Relaxed surfaces of Be3Pd2Pt2 (I4/mmm)

Miller indices refer to the conventional cell with roughly a = 2.8 Å, c = 20.9 Å. A slab's termination, or an adsorbate's site, needn't be the most stable one. Unless it was free, the lattice is the bulk crystal's, which may come from another functional.

A (001) slab (Be3Pd2Pt2), relaxed in RPBE:
7
Lattice="2.8211 0 0 0 2.8211 0 0 0 22.852" pbc="T T F"
Pt 0 0 7.125
Be 1.411 1.411 8.353
Pd 0 0 10.006
Be 1.411 1.411 11.426
Pd 0 0 12.846
Be 1.411 1.411 14.499
Pt 0 0 15.727

A (001) slab with H added as an adsorbate (Be12HPd8Pt8), relaxed in RPBE with the first 16 atoms held:
29
Lattice="5.6423 0 0 0 5.6423 0 0 0 22.852" pbc="T T F"
Pt 0 0 5.875
Pt 2.821 0 5.875
Pt 0 2.821 5.875
Pt 2.821 2.821 5.875
Be 1.411 1.411 7.103
Be 4.232 1.411 7.103
Be 1.411 4.232 7.103
Be 4.232 4.232 7.103
Pd 0 0 8.756
Pd 2.821 0 8.756
Pd 0 2.821 8.756
Pd 2.821 2.821 8.756
Be 1.411 1.411 10.176
Be 4.232 1.411 10.176
Be 1.411 4.232 10.176
Be 4.232 4.232 10.176
Pd 2.821 0 11.599
Pd 0 2.822 11.612
Pd 2.821 2.821 11.599
Pd 0 5.641 11.612
Be 1.466 1.411 13.249
Be 4.176 1.411 13.249
Be 1.409 4.232 13.25
Be 4.234 4.232 13.25
Pt 0 0.016 14.519
Pt 0 2.805 14.519
Pt 2.821 2.825 14.496
Pt 2.821 5.639 14.496
H 0 4.232 15.574

A (001) slab with H added as an adsorbate (Be12HPd8Pt8), relaxed in RPBE with the first 16 atoms held:
29
Lattice="5.6423 0 0 0 5.6423 0 0 0 22.852" pbc="T T F"
Pt 0 0 5.875
Pt 2.821 0 5.875
Pt 0 2.821 5.875
Pt 2.821 2.821 5.875
Be 1.411 1.411 7.103
Be 4.232 1.411 7.103
Be 1.411 4.232 7.103
Be 4.232 4.232 7.103
Pd 0 0 8.756
Pd 2.821 0 8.756
Pd 0 2.821 8.756
Pd 2.821 2.821 8.756
Be 1.411 1.411 10.176
Be 4.232 1.411 10.176
Be 1.411 4.232 10.176
Be 4.232 4.232 10.176
Pd 0 0 11.611
Pd 2.821 0 11.601
Pd 0 2.821 11.601
Pd 2.821 2.821 11.588
Be 1.423 1.423 13.239
Be 4.219 1.423 13.239
Be 1.423 4.219 13.239
Be 4.219 4.219 13.239
Pt 0 0 14.457
Pt 2.821 0 14.473
Pt 0 2.821 14.473
Pt 2.821 2.821 14.478
H 0 0 16.053

A (001) slab with S added as an adsorbate (Be12Pd8Pt8S), relaxed in RPBE with the first 16 atoms held:
29
Lattice="5.6423 0 0 0 5.6423 0 0 0 22.852" pbc="T T F"
Pt 0 0 5.875
Pt 2.821 0 5.875
Pt 0 2.821 5.875
Pt 2.821 2.821 5.875
Be 1.411 1.411 7.103
Be 4.232 1.411 7.103
Be 1.411 4.232 7.103
Be 4.232 4.232 7.103
Pd 0 0 8.756
Pd 2.821 0 8.756
Pd 0 2.821 8.756
Pd 2.821 2.821 8.756
Be 1.411 1.411 10.176
Be 4.232 1.411 10.176
Be 1.411 4.232 10.176
Be 4.232 4.232 10.176
Pd 0.002 0.002 11.608
Pd 2.819 0.002 11.608
Pd 0.002 2.819 11.608
Pd 2.819 2.819 11.608
Be 4.232 4.232 13.122
Be 1.411 1.411 13.207
Be 4.232 1.411 13.249
Be 1.411 4.232 13.249
Pt 2.829 2.829 14.513
Pt 5.634 2.829 14.513
Pt 2.829 5.634 14.513
Pt 5.634 5.634 14.513
S 4.232 4.232 15.99

A (001) slab with S added as an adsorbate (Be12Pd8Pt8S), relaxed in RPBE with the first 16 atoms held:
29
Lattice="5.6423 0 0 0 5.6423 0 0 0 22.852" pbc="T T F"
Pt 0 0 5.875
Pt 2.821 0 5.875
Pt 0 2.821 5.875
Pt 2.821 2.821 5.875
Be 1.411 1.411 7.103
Be 4.232 1.411 7.103
Be 1.411 4.232 7.103
Be 4.232 4.232 7.103
Pd 0 0 8.756
Pd 2.821 0 8.756
Pd 0 2.821 8.756
Pd 2.821 2.821 8.756
Be 1.411 1.411 10.176
Be 4.232 1.411 10.176
Be 1.411 4.232 10.176
Be 4.232 4.232 10.176
Pd 0 0.011 11.625
Pd 2.821 0 11.585
Pd 0 2.81 11.625
Pd 2.821 2.822 11.585
Be 1.46 1.411 13.227
Be 4.182 1.411 13.227
Be 1.41 4.232 13.184
Be 4.232 4.232 13.184
Pt 0 0.005 14.501
Pt 0 2.816 14.501
Pt 2.821 2.83 14.457
Pt 2.821 5.633 14.457
S 0 4.232 16.345
